Relaxed surfaces of MgSc2S4 (Fd-3m)

Miller indices refer to the conventional cell with roughly a = 10.6 Å. A slab's termination, or an adsorbate's site, needn't be the most stable one. Unless it was free, the lattice is the bulk crystal's, which may come from another functional.

A (100) slab (8 Mg, 32 S and 16 Sc atoms), relaxed in r2SCAN with the first 26 atoms held:
56
Lattice="7.5397 0 0 0 15.0794 0 0 0 25.5627" pbc="T T F"
Sc 0 0 11.449
S 1.768 1.885 11.366
S 5.772 1.885 11.366
Sc 0 3.77 11.449
Sc 0 7.54 11.449
S 1.768 9.425 11.366
S 5.772 9.425 11.366
Sc 0 11.31 11.449
S 1.768 5.655 11.531
S 5.772 5.655 11.531
S 1.768 13.194 11.531
S 5.772 13.194 11.531
Mg 3.77 1.885 12.781
Mg 3.77 9.425 12.781
S 0 3.887 14.032
S 0 7.423 14.032
S 0 11.426 14.032
S 0 14.963 14.032
Sc 1.885 5.655 14.114
Sc 5.655 5.655 14.114
Sc 1.885 13.194 14.114
Sc 5.655 13.194 14.114
S 3.77 3.887 14.197
S 3.77 7.423 14.197
S 3.77 11.426 14.197
S 3.77 14.963 14.197
S 3.735 3.528 8.614
S 3.737 7.777 8.614
S 3.522 11.307 8.553
S 3.517 15.074 8.554
Mg 1.475 13.197 8.705
S 7.496 0.055 8.836
S 7.499 11.253 8.842
Sc 1.844 1.921 8.917
Sc 5.548 1.862 8.926
S 7.439 3.5 8.861
S 7.44 7.805 8.867
Sc 1.847 9.385 8.92
Sc 5.547 9.446 8.928
Mg 3.777 5.653 9.917
Mg 4.024 13.19 9.991
Mg 0.002 1.901 15.606
Mg 7.538 7.626 16.502
Mg 7.538 11.212 16.511
Sc 3.771 0.062 16.647
Sc 3.77 3.722 16.644
Sc 3.769 7.619 16.625
Sc 3.768 11.223 16.628
S 1.997 5.794 16.733
S 5.54 5.794 16.736
S 1.992 13.058 16.714
S 5.541 13.057 16.722
S 2.086 1.885 16.942
S 5.455 1.886 16.94
S 1.902 9.43 17.009
S 5.635 9.43 17.007

A (511) slab (20 Mg, 80 S and 40 Sc atoms), relaxed in r2SCAN:
140
Lattice="15.0794 0 0 -3.7698 19.5887 0 0 0 25.1602" pbc="T T F"
Sc 9.425 2.863 7.644
S 5.656 14.422 7.824
S 7.669 4.369 7.947
S 11.181 4.37 7.947
S -1.886 14.499 7.945
S 0.09 4.368 8.097
S 3.681 4.368 8.097
S 1.851 14.392 8.155
S 9.46 14.401 8.155
Sc 1.886 5.923 8.713
Sc 9.424 6.193 8.655
Sc 3.807 15.932 8.669
Sc 7.499 15.939 8.667
S 5.652 17.688 8.663
S 7.713 7.998 8.824
S 11.136 7.999 8.83
Sc -0.022 15.941 8.82
Sc 11.337 15.951 8.82
S 0.191 7.909 8.944
S 3.581 7.911 8.935
S 1.834 17.687 9.114
S 9.476 17.693 9.114
S -1.884 17.881 9.065
Mg 5.641 12.538 9.255
Mg -1.871 12.551 9.301
Sc 9.424 9.563 9.648
Sc 1.886 9.456 9.674
Mg 0.095 19.45 9.747
Mg 11.216 19.454 9.748
S 9.426 1.872 9.831
S 0.156 11.495 10.047
S 3.627 11.489 10.05
S 7.68 11.509 10.04
S 11.157 11.516 10.038
S 5.681 1.738 10.066
S 13.169 1.742 10.067
Mg 5.656 7.64 10.118
Mg 13.193 7.647 10.128
Sc -0.135 3.58 10.256
Sc 3.906 3.577 10.256
Sc 7.472 3.572 10.407
Sc 11.378 3.576 10.408
S 1.885 1.517 10.516
Sc 1.89 13.338 10.461
Sc 9.42 13.366 10.464
Mg 5.653 19.085 10.616
S 9.424 5.221 10.918
S 5.725 5.299 11.016
S 13.125 5.303 11.015
S 3.723 15.161 11.023
S 7.585 15.169 11.023
S 1.886 4.969 11.131
S 0.167 15.202 11.162
S 11.145 15.212 11.163
Sc 2.037 16.981 11.65
Sc 9.272 16.991 11.65
S 9.424 9.185 12.117
S 0.408 18.83 12.139
S 10.902 18.835 12.141
S 1.886 9.17 12.182
S 5.674 9.151 12.18
S 13.175 9.166 12.179
S 3.804 18.785 12.227
S 7.505 18.791 12.228
Mg -1.884 19.137 12.391
Mg 5.653 14.943 12.473
Mg -1.883 14.973 12.477
Sc 5.91 1.085 12.579
Sc 12.94 1.091 12.581
Sc 0 10.883 12.58
Sc 3.772 10.869 12.571
Sc 7.54 10.883 12.58
Sc 11.307 10.896 12.589
Mg 1.883 6.792 12.684
Mg 9.427 6.823 12.687
Mg 1.884 2.628 12.769
S 7.575 2.974 12.932
S 11.276 2.98 12.933
S -0.408 2.935 13.021
S 4.177 2.93 13.019
S -1.886 12.595 12.978
S 1.905 12.599 12.981
S 5.655 12.58 13.043
S 9.405 12.614 12.98
Sc 5.808 4.774 13.51
Sc 13.043 4.784 13.51
S -0.167 6.563 13.998
S 3.935 6.553 13.997
S -1.886 16.796 14.029
S 7.495 6.596 14.137
S 11.357 6.605 14.137
S 1.954 16.462 14.145
S 9.355 16.466 14.144
S 5.656 16.544 14.243
Mg 9.426 2.68 14.545
S 1.885 0.66 14.644
Sc 5.659 8.4 14.696
Sc 13.19 8.427 14.699
Sc 3.701 18.19 14.753
Sc 7.608 18.193 14.753
Sc 0.135 18.185 14.904
Sc 11.174 18.188 14.905
Mg 1.887 14.118 15.033
Mg 9.423 14.126 15.042
S 5.68 0.434 15.093
S 13.168 0.438 15.094
S 3.923 10.249 15.123
S -0.156 10.27 15.113
S 7.399 10.256 15.12
S 11.452 10.276 15.111
S 9.424 0.304 15.329
Mg -0.095 2.315 15.413
Mg 3.863 2.311 15.412
Sc 5.655 12.203 15.512
Sc -1.886 12.309 15.486
Mg 1.871 9.215 15.86
Mg 9.439 9.227 15.905
S 5.603 4.072 16.046
S 13.246 4.079 16.046
S 1.884 3.885 16.095
S -0.191 13.856 16.216
S 11.499 13.855 16.226
Sc 0.022 5.824 16.34
Sc 3.743 5.815 16.341
S 3.943 13.766 16.331
S 7.366 13.767 16.336
Sc -1.886 15.843 16.448
S 9.427 4.078 16.497
Sc 7.581 5.826 16.493
Sc 11.272 5.833 16.492
Sc 5.655 15.572 16.505
S 5.62 7.364 17.005
S 13.229 7.374 17.005
S -0.09 17.397 17.063
S 11.398 17.397 17.063
S 1.886 7.266 17.216
S 3.899 17.395 17.213
S 7.41 17.396 17.213
S 9.424 7.343 17.336
Sc 5.654 18.902 17.516

A (211) slab (10 Mg, 40 S and 20 Sc atoms), relaxed in r2SCAN with the first 22 atoms held:
70
Lattice="7.5397 0 0 0 18.4684 0 0 0 25.7826" pbc="T T F"
S 1.885 16.882 11.668
Mg 5.655 0.77 11.803
Sc 1.885 3.078 11.803
Mg 5.655 5.387 11.803
S 5.655 7.838 11.803
Sc 5.655 12.312 11.803
S 5.655 16.786 11.803
S 1.885 7.743 11.938
S 3.887 13.899 12.824
S 7.423 13.899 12.824
Sc 0 9.234 12.891
Sc 3.77 9.234 12.891
S 0.117 4.569 12.959
S 3.653 4.569 12.959
S 5.655 10.726 13.845
S 1.885 1.682 13.98
Sc 1.885 6.156 13.98
S 1.885 10.63 13.98
Mg 1.885 13.082 13.98
Sc 5.655 15.39 13.98
Mg 1.885 17.699 13.98
S 5.655 1.587 14.114
S 5.655 1.963 7.343
S 1.885 1.646 7.574
Sc 5.655 6.436 7.899
Mg 5.655 18.114 8.094
S 3.876 7.878 8.373
S 7.433 7.878 8.373
S 0.074 16.929 8.565
S 3.696 16.929 8.565
Sc 0.055 2.843 8.67
Sc 3.715 2.843 8.67
S 5.655 4.59 9.419
S 1.885 4.503 9.525
S 1.885 14.059 9.531
Sc 1.885 18.273 9.515
Mg 1.885 6.989 9.624
Sc 5.655 9.182 9.768
S 5.655 13.817 9.809
Mg 1.885 11.929 10.357
Sc 3.786 15.36 10.557
Sc 7.523 15.36 10.557
S 0.136 1.557 10.719
S 3.634 1.557 10.719
S 3.894 10.669 10.714
S 7.415 10.669 10.714
S 0.089 7.684 14.91
S 3.681 7.684 14.91
Sc 0.042 3.145 15.026
Sc 3.728 3.145 15.026
S 3.844 16.985 15.187
S 7.466 16.985 15.187
S 1.885 4.536 15.987
Mg 5.655 8.76 16.111
Sc 1.885 9.344 16.102
S 5.655 4.489 16.23
S 5.655 14.023 16.246
Sc 5.655 18.403 16.226
Mg 5.655 11.601 16.325
S 1.885 13.96 16.297
S 3.896 10.185 17.211
S 7.414 10.185 17.211
Sc 0.071 15.451 17.151
Sc 3.699 15.451 17.151
S 3.832 1.603 17.295
S 7.477 1.603 17.295
Mg 1.885 0.132 17.477
Sc 5.655 2.973 17.955
S 5.655 16.829 18.149
S 1.885 16.537 18.562
